Relaxed structures from a DFT study of these cases:
- Si2Cl6 adsorbed on a full inhibitor layer of butanethiol (bound by BuSH → C4H9S* + ½ H2; 6.1 per nm²) on bare Cu(111)
- the reaction Si2Cl6 → Si(SiCl3)Cl2* + Cl* at a full inhibitor layer of butanethiol (bound by BuSH → C4H9S* + ½ H2; 6.1 per nm²) on bare Cu(111)
- the reaction [C4H9S]* + Si2Cl6 → Cl* + [C4H9S]Si(SiCl3)Cl2 at a full inhibitor layer of butanethiol (bound by BuSH → C4H9S* + ½ H2; 6.1 per nm²) on bare Cu(111)
- the reaction Si2Cl6 → Si2Cl5* + Cl* at a full inhibitor layer of butanethiol (bound by BuSH → C4H9S* + ½ H2; 6.1 per nm²) on bare Cu(111)
- Si2Cl6 adsorbed on a full inhibitor layer of butanethiol (bound by BuSH → C4H9S* + ½ H2; 6.1 per nm²), less one molecule per cell, on bare Cu(111)
- the reaction Si2Cl6 → Si(SiCl3)Cl2* + Cl* at a full inhibitor layer of butanethiol (bound by BuSH → C4H9S* + ½ H2; 6.1 per nm²), less one molecule per cell, on bare Cu(111)
- the reaction Si2Cl6 → Si2Cl5* + Cl* at a full inhibitor layer of butanethiol (bound by BuSH → C4H9S* + ½ H2; 6.1 per nm²), less one molecule per cell, on bare Cu(111)
- the reaction [C4H9S]* + Si2Cl6 → Cl* + [C4H9S]Si(SiCl3)Cl2 at a full inhibitor layer of butanethiol (bound by BuSH → C4H9S* + ½ H2; 6.1 per nm²), less one molecule per cell, on bare Cu(111)

They can include metastable forms and reference structures, such as a clean host or a free molecule. Learned potentials proposed many of the starting structures, and made any amorphous part.

A slab (C32Cl6Cu108H72S8Si2), relaxed in r2SCAN+rVV10 with the first 54 atoms held:
228
Lattice="13.0813 0 0 -6.5407 11.3288 0 0 0 32.5" pbc="T T F"
Cu 2.907 0 6
Cu 7.267 0 6
Cu 11.628 0 6
Cu 0.727 1.259 6
Cu 5.087 1.259 6
Cu 9.448 1.259 6
Cu -1.454 2.518 6
Cu 2.907 2.518 6
Cu 7.267 2.518 6
Cu 0.727 3.776 6
Cu 5.087 3.776 6
Cu 9.448 3.776 6
Cu -1.454 5.035 6
Cu 2.907 5.035 6
Cu 7.267 5.035 6
Cu -3.634 6.294 6
Cu 0.727 6.294 6
Cu 5.087 6.294 6
Cu -1.454 7.553 6
Cu 2.907 7.553 6
Cu 7.267 7.553 6
Cu -3.634 8.811 6
Cu 0.727 8.811 6
Cu 5.087 8.811 6
Cu -5.814 10.07 6
Cu -1.453 10.07 6
Cu 2.907 10.07 6
Cu 1.454 0 8.056
Cu 5.814 0 8.056
Cu 10.174 0 8.056
Cu -0.727 1.259 8.056
Cu 3.634 1.259 8.056
Cu 7.994 1.259 8.056
Cu 1.454 2.518 8.056
Cu 5.814 2.518 8.056
Cu 10.174 2.518 8.056
Cu -0.727 3.776 8.056
Cu 3.634 3.776 8.056
Cu 7.994 3.776 8.056
Cu -2.907 5.035 8.056
Cu 1.454 5.035 8.056
Cu 5.814 5.035 8.056
Cu -0.727 6.294 8.056
Cu 3.634 6.294 8.056
Cu 7.994 6.294 8.056
Cu -2.907 7.553 8.056
Cu 1.454 7.553 8.056
Cu 5.814 7.553 8.056
Cu -5.087 8.811 8.056
Cu -0.727 8.811 8.056
Cu 3.634 8.811 8.056
Cu -2.907 10.07 8.056
Cu 1.454 10.07 8.056
Cu 5.814 10.07 8.056
Cu 2.171 1.246 10.14
Cu 6.515 1.247 10.124
Cu 10.894 1.214 10.148
Cu 0 2.5 10.076
Cu 4.343 2.515 10.139
Cu 8.709 2.504 10.09
Cu 6.518 3.742 10.114
Cu 10.901 3.732 10.083
Cu 2.194 3.764 10.122
Cu -0.01 5.011 10.11
Cu 4.362 5.005 10.124
Cu 8.743 5.008 10.09
Cu -2.183 6.281 10.087
Cu 2.199 6.251 10.106
Cu 6.542 6.289 10.098
Cu -0.003 7.519 10.074
Cu 4.348 7.525 10.092
Cu 8.729 7.522 10.095
Cu -2.188 8.792 10.129
Cu 2.147 8.789 10.1
Cu 6.545 8.783 10.093
Cu -4.364 10.058 10.094
Cu -0.022 10.061 10.097
Cu 4.348 10.057 10.113
Cu -2.189 11.304 10.106
Cu 2.156 11.319 10.058
Cu 6.511 11.295 10.111
Cu 0.692 1.204 12.124
Cu 9.439 1.241 12.117
Cu 11.631 2.509 12.121
Cu 9.455 3.697 12.136
Cu 0.723 3.764 12.1
Cu -1.431 4.994 12.12
Cu 7.316 5.021 12.053
Cu 0.731 6.248 12.09
Cu -3.615 6.288 12.142
Cu 5.136 6.268 12.136
Cu -1.443 7.457 12.13
Cu 2.91 7.577 12.111
Cu 5.146 8.725 12.092
Cu -3.602 8.773 12.141
Cu 0.661 8.794 12.132
Cu 2.771 10.1 12.068
Cu 7.253 10.06 12.105
Cu 0.666 11.278 12.125
Cu 5.086 1.283 12.153
Cu 2.889 2.523 12.21
Cu 7.26 2.572 12.176
Cu 7.297 7.464 12.172
Cu -1.49 10.115 12.185
Cu -3.677 11.255 12.16
Cu 5.149 3.803 12.283
Cu 3.03 5.023 12.269
Cu 5.017 11.175 12.336
S 4.003 9.514 13.836
S -0.689 1.243 13.935
S 7.997 1.163 13.866
S 10.232 4.926 13.889
S -5.005 8.714 13.909
S -0.84 8.769 13.923
S 3.796 0.905 13.955
Cl 1.931 6.678 14.012
Cl 1.653 3.478 14.144
Si 4.276 4.996 14.389
S 5.863 3.526 14.769
H 7.522 5.255 14.791
Cl 5.367 6.773 14.778
H 1.401 1.22 15.141
H 1.233 8.495 15.142
H -1.073 10.943 15.056
H 9.764 0.325 15.221
H -1.068 3.927 15.17
H 9.648 2.079 15.327
H -1.111 5.69 15.332
H 9 6.964 15.262
C 4.792 0.381 15.41
C 0.411 0.835 15.376
C 9.072 1.151 15.364
H 8.099 3.728 15.425
C -1.718 4.784 15.353
C -4.15 8.044 15.407
H -3.136 8.45 15.382
C 0.29 8.977 15.38
H -6.075 11.076 15.413
C 7.281 4.447 15.482
H 5.692 9.246 15.485
C 4.734 9.768 15.505
H 0.478 10.047 15.46
H 4.93 10.833 15.597
H 5.367 1.274 15.651
Si 3.168 4.849 16.519
H -0.564 7.346 16.474
H 3.529 8.258 16.454
H -2.9 10.234 16.478
H 7.732 0.052 16.627
C 8.257 1.011 16.634
C -0.146 1.449 16.648
H -0.006 2.533 16.601
H 9.973 3.724 16.597
C -2.542 4.66 16.624
H 9.799 5.462 16.633
C -0.331 8.402 16.636
C 3.847 9.285 16.634
C -2.563 11.265 16.609
H 3.075 0.541 16.687
H 11.854 1.277 16.712
H 7.476 1.774 16.659
H 7.206 7.915 16.673
C 8.182 8.412 16.673
H -5.096 9.489 16.686
H 2.939 9.892 16.673
H -1.281 8.899 16.844
C 7.076 4.978 16.892
Cl 1.182 5.231 16.863
H 6.179 5.589 16.926
H 7.901 5.669 17.09
Cl 3.444 2.99 17.356
H 1.495 7.928 17.661
H 9.902 0.34 17.847
H 6.249 3.218 17.806
C 0.607 8.541 17.832
C 4.809 0.081 17.888
C 0.526 0.899 17.903
H 5.278 1.07 17.885
C 9.116 1.099 17.891
H 1.583 1.159 17.884
H 9.643 2.058 17.907
H -0.979 3.934 17.911
C -1.729 4.725 17.912
H -1.179 5.668 17.929
Cl 4.006 6.113 17.942
H -3.838 6.982 17.89
C -4.134 8.033 17.937
H 5.424 8.638 17.928
H 0.963 9.575 17.891
H -0.903 10.697 17.867
H -6.062 11.135 17.889
H 7.988 3.39 17.975
C 7.048 3.941 18
H -3.197 8.596 17.976
C 4.622 9.381 17.951
H 5.123 10.354 17.991
C 8.308 0.928 19.172
H 11.912 1.227 19.226
C -0.094 1.427 19.19
H 9.949 3.691 19.225
C -2.568 4.625 19.178
H 9.797 5.445 19.248
H -0.333 7.106 19.163
H 7.226 7.666 19.2
C -0.037 8.157 19.156
H 3.266 8.256 19.233
C 8.132 8.277 19.199
C 3.795 9.208 19.218
H -3.031 10.281 19.226
C -2.522 11.245 19.179
H 1.272 11.284 19.2
H 3.26 0.695 19.278
H 7.527 1.686 19.254
H 0.045 2.507 19.277
H -5.257 9.323 19.273
H 3.051 9.998 19.317
C 6.862 4.545 19.386
H -0.931 8.756 19.351
H 5.888 5.025 19.482
H 7.627 5.295 19.593
H 0.655 8.308 19.987
H -1.864 11.314 20.048
H 0.361 0.964 20.067
H 8.944 1.003 20.056
H -1.932 4.669 20.065
H -4.379 8.033 20.098
H 4.438 9.247 20.101
H 6.934 3.781 20.163

A slab (C32Cu108H72S8), relaxed in r2SCAN+rVV10 with the first 54 atoms held:
220
Lattice="13.0813 0 0 -6.5407 11.3288 0 0 0 27.5" pbc="T T F"
Cu 2.907 0 6
Cu 7.267 0 6
Cu 11.628 0 6
Cu 0.727 1.259 6
Cu 5.087 1.259 6
Cu 9.448 1.259 6
Cu -1.454 2.518 6
Cu 2.907 2.518 6
Cu 7.267 2.518 6
Cu 0.727 3.776 6
Cu 5.087 3.776 6
Cu 9.448 3.776 6
Cu -1.454 5.035 6
Cu 2.907 5.035 6
Cu 7.267 5.035 6
Cu -3.634 6.294 6
Cu 0.727 6.294 6
Cu 5.087 6.294 6
Cu -1.454 7.553 6
Cu 2.907 7.553 6
Cu 7.267 7.553 6
Cu -3.634 8.811 6
Cu 0.727 8.811 6
Cu 5.087 8.811 6
Cu -5.814 10.07 6
Cu -1.453 10.07 6
Cu 2.907 10.07 6
Cu 1.454 0 8.055
Cu 5.814 0 8.055
Cu 10.174 0 8.055
Cu -0.727 1.259 8.055
Cu 3.634 1.259 8.055
Cu 7.994 1.259 8.055
Cu 1.454 2.518 8.055
Cu 5.814 2.518 8.055
Cu 10.174 2.518 8.055
Cu -0.727 3.776 8.055
Cu 3.634 3.776 8.055
Cu 7.994 3.776 8.055
Cu -2.907 5.035 8.055
Cu 1.454 5.035 8.055
Cu 5.814 5.035 8.055
Cu -0.727 6.294 8.055
Cu 3.634 6.294 8.055
Cu 7.994 6.294 8.055
Cu -2.907 7.553 8.055
Cu 1.454 7.553 8.055
Cu 5.814 7.553 8.055
Cu -5.087 8.811 8.055
Cu -0.727 8.811 8.055
Cu 3.634 8.811 8.055
Cu -2.907 10.07 8.055
Cu 1.454 10.07 8.055
Cu 5.814 10.07 8.055
Cu 2.171 1.248 10.142
Cu 6.526 1.241 10.135
Cu 10.886 1.247 10.138
Cu -0.009 2.505 10.074
Cu 4.359 2.523 10.119
Cu 8.715 2.515 10.095
Cu 2.183 3.748 10.093
Cu 6.523 3.745 10.103
Cu 10.894 3.752 10.096
Cu -0.038 5.023 10.094
Cu 4.356 5.023 10.105
Cu 8.719 5.024 10.104
Cu -2.188 6.297 10.099
Cu 2.183 6.297 10.092
Cu 6.522 6.3 10.102
Cu -0.008 7.54 10.077
Cu 4.36 7.523 10.114
Cu 8.72 7.529 10.096
Cu -2.191 8.801 10.136
Cu 2.173 8.8 10.135
Cu 6.53 8.806 10.131
Cu -4.359 10.068 10.094
Cu 0.003 10.063 10.1
Cu 4.364 10.067 10.095
Cu -2.178 11.315 10.098
Cu 2.181 11.31 10.095
Cu 6.544 11.313 10.103
Cu 9.448 1.258 12.147
Cu -1.434 2.571 12.141
Cu 0.727 3.801 12.096
Cu 2.868 5.024 12.101
Cu 7.281 5.022 12.068
Cu 0.728 6.247 12.095
Cu 7.268 7.472 12.146
Cu -3.627 8.792 12.139
Cu 0.732 8.762 12.147
Cu 5.089 8.778 12.142
Cu -5.808 10.117 12.142
Cu -1.446 10.111 12.142
Cu 2.913 10.107 12.135
Cu -3.63 11.271 12.145
Cu 0.733 11.256 12.145
Cu 0.726 1.289 12.157
Cu 5.09 1.276 12.155
Cu 2.88 2.598 12.184
Cu 7.268 2.574 12.152
Cu 9.46 3.732 12.154
Cu 5.097 3.775 12.213
Cu -1.446 5.026 12.152
Cu -3.619 6.31 12.164
Cu 5.095 6.277 12.204
Cu 2.881 7.449 12.179
Cu -1.432 7.48 12.153
Cu 5.094 11.266 12.151
S 3.571 1.214 13.901
S 7.9 1.223 13.9
S 12.259 1.251 13.912
S -0.793 8.789 13.908
S 3.554 8.816 13.888
S 7.925 8.79 13.89
S 10.064 4.998 13.972
S 5.051 5.033 14.108
H 7.3 5.804 14.591
H 7.119 4.079 14.943
H -1.026 4.088 15.01
C 6.645 5.059 15.05
H -1.036 5.865 15.058
H 9.633 0.205 15.222
C -1.641 4.968 15.218
H 0.994 7.823 15.215
H -3.377 7.858 15.209
H 5.41 8.008 15.182
H -3.354 9.63 15.242
H 5.256 0.171 15.256
H 0.913 0.274 15.262
C 9.05 1.122 15.347
H 5.346 1.94 15.345
H 0.995 2.041 15.289
H 9.728 1.974 15.269
C -3.997 8.75 15.331
C 4.707 8.83 15.334
H 0.998 9.589 15.295
H 5.262 9.771 15.276
C 4.669 1.084 15.387
C 0.32 1.186 15.368
C 0.361 8.703 15.353
C 6.4 5.399 16.511
H 3.094 0.268 16.599
H 7.542 0.305 16.645
C 8.257 1.137 16.639
C -2.248 4.928 16.609
H 5.871 6.356 16.575
H 3.42 7.723 16.643
H -1.082 7.767 16.638
H 7.633 7.859 16.627
C -4.784 8.728 16.626
C -0.434 8.651 16.643
C 3.929 8.695 16.629
H 11.897 0.358 16.656
C 3.842 1.068 16.659
C -0.489 1.205 16.652
H 3.28 2.006 16.734
H -1.114 2.105 16.673
H 7.658 2.053 16.678
H 10.195 4.038 16.698
H -2.918 5.789 16.732
H -1.108 9.513 16.686
H 3.139 9.455 16.658
H -5.436 9.609 16.675
H 4.665 4.165 16.78
H 7.379 5.546 16.991
H 6.179 3.402 17.222
C 5.624 4.343 17.279
H -0.549 4.061 17.616
H -0.571 5.81 17.636
C -1.212 4.926 17.729
H 9.75 0.149 17.836
H -3.227 7.81 17.794
H 1.134 7.77 17.826
H 5.352 9.787 17.819
H -1.298 11.263 17.839
H 1.017 0.261 17.863
C 4.692 0.878 17.913
C 9.146 1.063 17.876
C 0.39 1.159 17.897
H 9.86 1.893 17.858
H 1.084 2.006 17.88
H 5.581 8.058 17.86
C 0.459 8.632 17.879
C -3.887 8.683 17.859
C 4.811 8.835 17.867
H 1.106 9.517 17.868
H -3.225 9.556 17.86
H 5.453 1.66 17.96
C 5.396 4.723 18.734
H 4.801 5.637 18.81
C -1.871 4.902 19.102
H 3.131 0.087 19.205
H 7.643 0.263 19.224
H 11.984 0.325 19.243
C 3.868 0.894 19.194
C 8.347 1.099 19.172
C -0.412 1.176 19.191
H 7.764 2.021 19.245
H 10.583 4.014 19.218
H 6.345 4.906 19.247
H -2.519 5.773 19.238
H -0.967 7.704 19.227
H 7.77 7.737 19.193
H 3.48 7.81 19.24
C -4.681 8.63 19.157
C -0.331 8.591 19.181
C 4.02 8.758 19.166
H 3.279 9.56 19.228
H 3.322 1.835 19.296
H -1.013 2.085 19.269
H 4.869 3.937 19.28
H -5.34 9.497 19.253
H -0.982 9.465 19.275
H -1.136 4.903 19.908
H 8.999 1.044 20.046
H -4.022 8.612 20.028
H 0.332 8.574 20.048
H 4.674 8.839 20.036
H 4.502 0.779 20.076
H 0.242 1.133 20.065

A slab (C32Cl6Cu108H72S8Si2), relaxed in r2SCAN+rVV10 with the first 54 atoms held:
228
Lattice="13.0813 0 0 -6.5407 11.3288 0 0 0 32.5" pbc="T T F"
Cu 2.907 0 6
Cu 7.267 0 6
Cu 11.628 0 6
Cu 0.727 1.259 6
Cu 5.087 1.259 6
Cu 9.448 1.259 6
Cu -1.454 2.518 6
Cu 2.907 2.518 6
Cu 7.267 2.518 6
Cu 0.727 3.776 6
Cu 5.087 3.776 6
Cu 9.448 3.776 6
Cu -1.454 5.035 6
Cu 2.907 5.035 6
Cu 7.267 5.035 6
Cu -3.634 6.294 6
Cu 0.727 6.294 6
Cu 5.087 6.294 6
Cu -1.454 7.553 6
Cu 2.907 7.553 6
Cu 7.267 7.553 6
Cu -3.634 8.811 6
Cu 0.727 8.811 6
Cu 5.087 8.811 6
Cu -5.814 10.07 6
Cu -1.453 10.07 6
Cu 2.907 10.07 6
Cu 1.454 0 8.056
Cu 5.814 0 8.056
Cu 10.174 0 8.056
Cu -0.727 1.259 8.056
Cu 3.634 1.259 8.056
Cu 7.994 1.259 8.056
Cu 1.454 2.518 8.056
Cu 5.814 2.518 8.056
Cu 10.174 2.518 8.056
Cu -0.727 3.776 8.056
Cu 3.634 3.776 8.056
Cu 7.994 3.776 8.056
Cu -2.907 5.035 8.056
Cu 1.454 5.035 8.056
Cu 5.814 5.035 8.056
Cu -0.727 6.294 8.056
Cu 3.634 6.294 8.056
Cu 7.994 6.294 8.056
Cu -2.907 7.553 8.056
Cu 1.454 7.553 8.056
Cu 5.814 7.553 8.056
Cu -5.087 8.811 8.056
Cu -0.727 8.811 8.056
Cu 3.634 8.811 8.056
Cu -2.907 10.07 8.056
Cu 1.454 10.07 8.056
Cu 5.814 10.07 8.056
Cu 2.151 1.227 10.137
Cu 6.539 1.245 10.096
Cu 10.906 1.24 10.104
Cu -0.004 2.511 10.106
Cu 4.357 2.506 10.069
Cu 8.706 2.521 10.103
Cu 2.163 3.756 10.086
Cu 6.553 3.755 10.116
Cu 10.893 3.754 10.09
Cu -0.022 5.015 10.121
Cu 4.335 5.022 10.107
Cu 8.716 5.032 10.116
Cu -2.181 6.292 10.093
Cu 2.174 6.277 10.111
Cu 6.53 6.288 10.079
Cu -4.352 7.549 10.107
Cu 0.006 7.528 10.099
Cu 4.359 7.519 10.094
Cu -2.173 8.803 10.123
Cu 2.174 8.79 10.125
Cu 6.522 8.792 10.13
Cu -4.37 10.071 10.087
Cu 0.002 10.073 10.114
Cu 4.356 10.059 10.095
Cu -2.184 11.301 10.118
Cu 2.165 11.299 10.106
Cu 6.537 11.296 10.117
Cu 5.057 1.292 12.101
Cu 9.46 1.263 12.073
Cu 2.913 2.488 12.109
Cu -1.465 2.563 12.141
Cu 5.059 3.735 12.1
Cu 9.421 3.713 12.149
Cu -1.467 5.028 12.126
Cu 7.264 5.029 12.132
Cu 0.721 6.286 12.139
Cu -3.623 6.374 12.142
Cu -1.437 7.505 12.145
Cu 2.907 7.469 12.136
Cu 7.297 7.538 12.132
Cu -3.606 8.845 12.131
Cu 0.748 8.813 12.139
Cu 5.074 8.762 12.137
Cu 2.895 10.141 12.148
Cu 2.941 0.035 12.199
Cu 7.287 0.024 12.199
Cu 0.728 1.245 12.184
Cu 7.248 2.542 12.206
Cu 0.727 3.736 12.15
Cu 2.917 4.968 12.159
Cu 5.041 6.207 12.154
Cu 7.234 10.012 12.166
Cu -1.429 10.154 12.181
Cu 5.091 11.265 12.156
S 12.226 1.295 13.922
S 10.129 5.015 13.872
S 6.46 6.277 13.905
S -0.721 8.739 13.903
S 3.557 8.875 13.872
S -4.423 9.997 13.942
S 7.023 1.29 14.07
Cl 1.411 5.042 14.053
H 9.17 0.658 15.016
H 8.942 2.416 15.03
H 7.649 4.49 15.028
H -4.46 7.828 14.998
H 1.108 7.76 15.136
H 5.33 9.985 15.071
C 8.453 1.457 15.231
H 0.909 0.445 15.297
H 0.877 2.221 15.33
H 5.894 4.406 15.287
C 6.758 5.071 15.277
H -1.078 5.556 15.291
C 0.422 8.582 15.35
H -2.953 8.712 15.321
C -4.043 8.792 15.298
C 4.684 9.136 15.313
C 0.263 1.32 15.399
H -1.514 3.842 15.382
C -1.912 4.86 15.394
H 5.299 8.233 15.366
H 0.994 9.514 15.372
S 3.867 2.877 15.972
H 4.93 0.811 16.106
H 11.728 0.511 16.547
H 3.218 0.63 16.509
H 7.863 6.378 16.543
H 3.366 10.324 16.529
H 9.412 4.527 16.572
C -2.769 5.147 16.615
C 6.914 5.843 16.57
H -3.105 6.188 16.564
H 6.139 6.61 16.629
H -0.912 7.421 16.573
C -0.35 8.36 16.636
H 3.068 8.605 16.611
H 7.378 9.22 16.594
C -4.61 9.298 16.612
C 3.866 9.349 16.574
C 4.113 1.217 16.712
C -0.575 1.273 16.663
C 7.919 1.382 16.653
H -4.382 10.363 16.707
H 7.457 0.397 16.808
H 7.114 2.12 16.766
H -1.105 2.222 16.788
Cl 3.624 6.011 16.77
H -1.089 9.16 16.757
Si 3.041 4.162 17.423
Cl 0.989 4.268 17.42
H 9.779 0.88 17.612
H 9.452 2.593 17.554
C 8.98 1.619 17.721
H 1.376 7.609 17.681
H 5.959 4.341 17.78
C 6.847 4.984 17.826
H -4.297 7.517 17.775
C 0.576 8.338 17.85
H 5.225 8.28 17.848
C -4.056 8.578 17.836
H -2.963 8.627 17.823
C 4.703 9.244 17.844
H 5.484 10.009 17.836
C 0.231 0.962 17.921
H 7.701 4.3 17.852
C -2.031 4.909 17.926
H -1.142 5.541 17.938
H 1.068 9.315 17.932
H -5.925 11.272 17.852
H 1.108 1.615 17.976
H -1.669 3.877 17.951
C 4.455 1.248 18.187
H -0.66 10.972 18.291
H 5.229 1.999 18.367
H -2.327 10.459 18.436
H 3.564 1.558 18.75
C -1.623 11.236 18.741
H 7.584 6.613 19.048
H 11.555 0.533 19.112
C 8.408 1.554 19.13
C 6.813 5.845 19.083
C -4.592 9.142 19.146
C 3.862 9.369 19.107
H 3.318 10.317 19.13
C -0.605 1.113 19.184
H 9.356 4.536 19.239
C -2.846 5.18 19.181
H -3.187 6.216 19.218
H 5.849 6.354 19.179
H -0.405 6.949 19.201
C -0.138 8.006 19.154
H 3.125 8.566 19.156
H 7.401 9.051 19.196
H 7.962 0.574 19.326
H -0.883 2.157 19.349
H 7.624 2.304 19.273
H -1.058 8.584 19.262
H -4.349 10.203 19.254
Si 3.269 4.116 19.797
H 9.178 1.727 19.885
H 6.974 5.263 19.989
H 0.495 8.22 20.018
H -4.173 8.618 20.009
H 4.478 9.316 20.007
H -0.066 0.767 20.069
H -2.245 5 20.075
C -1.506 11.266 20.259
Cl 2.857 6.033 20.378
H 5.776 0.67 20.581
Cl 1.833 2.907 20.608
H 4.081 0.215 20.717
Cl 5.013 3.559 20.701
H -1.213 10.295 20.658

A slab (C28ClCu108H63S7), relaxed in r2SCAN+rVV10 with the first 54 atoms held:
207
Lattice="13.0813 0 0 -6.5407 11.3288 0 0 0 32.5" pbc="T T F"
Cu 2.907 0 6
Cu 7.267 0 6
Cu 11.628 0 6
Cu 0.727 1.259 6
Cu 5.087 1.259 6
Cu 9.448 1.259 6
Cu -1.454 2.518 6
Cu 2.907 2.518 6
Cu 7.267 2.518 6
Cu 0.727 3.776 6
Cu 5.087 3.776 6
Cu 9.448 3.776 6
Cu -1.454 5.035 6
Cu 2.907 5.035 6
Cu 7.267 5.035 6
Cu -3.634 6.294 6
Cu 0.727 6.294 6
Cu 5.087 6.294 6
Cu -1.454 7.553 6
Cu 2.907 7.553 6
Cu 7.267 7.553 6
Cu -3.634 8.811 6
Cu 0.727 8.811 6
Cu 5.087 8.811 6
Cu -5.814 10.07 6
Cu -1.453 10.07 6
Cu 2.907 10.07 6
Cu 1.454 0 8.056
Cu 5.814 0 8.056
Cu 10.174 0 8.056
Cu -0.727 1.259 8.056
Cu 3.634 1.259 8.056
Cu 7.994 1.259 8.056
Cu 1.454 2.518 8.056
Cu 5.814 2.518 8.056
Cu 10.174 2.518 8.056
Cu -0.727 3.776 8.056
Cu 3.634 3.776 8.056
Cu 7.994 3.776 8.056
Cu -2.907 5.035 8.056
Cu 1.454 5.035 8.056
Cu 5.814 5.035 8.056
Cu -0.727 6.294 8.056
Cu 3.634 6.294 8.056
Cu 7.994 6.294 8.056
Cu -2.907 7.553 8.056
Cu 1.454 7.553 8.056
Cu 5.814 7.553 8.056
Cu -5.087 8.811 8.056
Cu -0.727 8.811 8.056
Cu 3.634 8.811 8.056
Cu -2.907 10.07 8.056
Cu 1.454 10.07 8.056
Cu 5.814 10.07 8.056
Cu 2.16 1.231 10.13
Cu 6.553 1.246 10.104
Cu 10.884 1.246 10.141
Cu -0.005 2.511 10.103
Cu 4.363 2.51 10.063
Cu 8.718 2.516 10.1
Cu 2.164 3.76 10.091
Cu 6.554 3.767 10.109
Cu 10.895 3.751 10.091
Cu -0.022 5.015 10.128
Cu 4.333 5.029 10.11
Cu 8.715 5.033 10.12
Cu -2.184 6.292 10.09
Cu 2.175 6.281 10.117
Cu 6.529 6.293 10.081
Cu -4.352 7.548 10.117
Cu 0.003 7.523 10.097
Cu 4.358 7.522 10.098
Cu -2.179 8.804 10.128
Cu 2.175 8.796 10.13
Cu 6.52 8.796 10.124
Cu -4.368 10.075 10.09
Cu -0.001 10.061 10.103
Cu 4.357 10.064 10.094
Cu -2.177 11.305 10.117
Cu 2.181 11.304 10.1
Cu 6.536 11.305 10.108
Cu 5.095 1.298 12.101
Cu 2.934 2.494 12.097
Cu 5.069 3.742 12.096
Cu 9.442 3.734 12.137
Cu -1.476 5.029 12.129
Cu 7.272 5.053 12.138
Cu -1.439 7.505 12.136
Cu 2.909 7.476 12.146
Cu 7.283 7.548 12.132
Cu 0.745 8.784 12.138
Cu 5.074 8.775 12.139
Cu -3.617 8.851 12.146
Cu 2.917 10.118 12.15
Cu 0.737 11.283 12.143
Cu 5.093 11.289 12.148
Cu 2.961 0.046 12.194
Cu 0.75 1.251 12.161
Cu 9.418 1.264 12.16
Cu -1.46 2.562 12.154
Cu 7.248 2.595 12.175
Cu 0.732 3.745 12.154
Cu 2.923 4.971 12.167
Cu 5.045 6.226 12.163
Cu 0.719 6.272 12.151
Cu -3.621 6.38 12.165
Cu 7.223 10.018 12.151
Cu -1.433 10.159 12.182
S 7.791 1.264 13.936
S -0.747 1.366 13.929
S 10.09 5.045 13.906
S 6.431 6.187 13.944
S -0.742 8.791 13.895
S 3.577 8.863 13.906
S -4.459 10.049 13.925
Cl 1.498 5.1 14.096
H 5.884 4.103 15.041
H 0.866 2.689 15.147
H 9.717 0.474 15.166
H 1.245 0.953 15.216
H 9.593 2.239 15.2
H -1.139 4.269 15.236
H 7.608 4.501 15.193
H -1.189 6.038 15.153
H 8.236 8.046 15.192
H 5.548 8.335 15.183
H -3.134 8.528 15.236
H 1.058 9.646 15.231
H 5.22 10.085 15.172
C 9.029 1.309 15.313
C 0.447 1.693 15.311
C 6.593 4.901 15.27
C -1.793 5.141 15.31
H 0.959 7.88 15.329
C -4.161 8.887 15.334
C 4.772 9.096 15.304
C 0.377 8.804 15.368
C 8.307 1.233 16.646
C -0.277 1.582 16.637
C -2.552 5.179 16.622
C 6.341 5.543 16.621
H -3.226 6.045 16.628
C -0.434 8.92 16.644
C 4.043 8.952 16.626
C -4.391 9.609 16.649
H -0.991 9.865 16.638
H 7.737 0.299 16.698
H 12.355 0.586 16.719
H 7.571 2.042 16.706
H -1.113 2.29 16.661
H 9.887 4.292 16.693
H 5.309 5.91 16.665
H 6.987 6.424 16.715
H 3.532 7.983 16.654
H -1.183 8.12 16.671
H 3.257 9.714 16.694
H -5.413 10.007 16.67
H -3.72 10.473 16.71
H 5.972 3.716 17.706
H 7.646 4.243 17.728
H 10.011 0.522 17.761
H 1.476 1.123 17.799
C 9.264 1.321 17.831
C 0.638 1.827 17.833
H 9.828 2.259 17.772
H 1.076 2.829 17.756
H -0.944 4.377 17.807
C 6.611 4.602 17.79
C -1.625 5.235 17.833
H -0.99 6.125 17.765
H 8.257 7.829 17.78
H -3.144 8.321 17.839
H 5.756 8.304 17.757
C 4.978 9.073 17.826
H 1.207 9.619 17.85
H 5.498 10.036 17.786
H 0.985 7.885 17.89
C -4.17 8.705 17.857
C 0.441 8.837 17.892
C -2.4 5.246 19.144
C 6.385 5.284 19.133
C 8.541 1.242 19.169
C -0.107 1.682 19.155
H -0.938 2.39 19.218
H 10.068 4.347 19.245
H 5.351 5.627 19.229
H -3.073 6.107 19.193
H 7.033 6.158 19.241
H 3.716 7.987 19.216
C 4.237 8.946 19.15
C -0.364 8.977 19.177
C -4.428 9.424 19.174
H -5.458 9.787 19.224
H -0.907 9.926 19.195
H 7.993 0.3 19.264
H 12.554 0.678 19.258
H 7.816 2.054 19.269
H -1.101 8.175 19.27
H 3.488 9.735 19.257
H -3.768 10.289 19.282
H 9.239 1.309 20.006
H 0.549 1.859 20.009
H 6.593 4.611 19.967
H -1.732 5.293 20.006
H -4.262 8.768 20.03
H 4.919 9.014 20
H 0.279 8.942 20.058

A molecule (C4Cl5H9SSi2), relaxed in r2SCAN+rVV10:
21
C4Cl5H9SSi2
C 2.608 -1.027 -0.411
C 1.336 -0.892 0.416
C 0.079 -1.349 -0.317
C -0.202 -0.645 -1.634
S -0.241 1.195 -1.568
H 2.731 -2.047 -0.784
H 2.602 -0.354 -1.27
H 3.488 -0.781 0.184
H 1.215 0.149 0.731
H 1.425 -1.478 1.334
H 0.161 -2.419 -0.546
H -0.79 -1.245 0.339
H -1.144 -0.978 -2.067
H 0.585 -0.835 -2.365
Si -1.915 1.617 -0.367
Cl -1.335 -0.045 2.849
Si -1.577 1.771 1.945
Cl 0.093 2.894 2.281
Cl -3.184 2.688 2.801
Cl -2.499 3.509 -0.884
Cl -3.435 0.273 -0.665
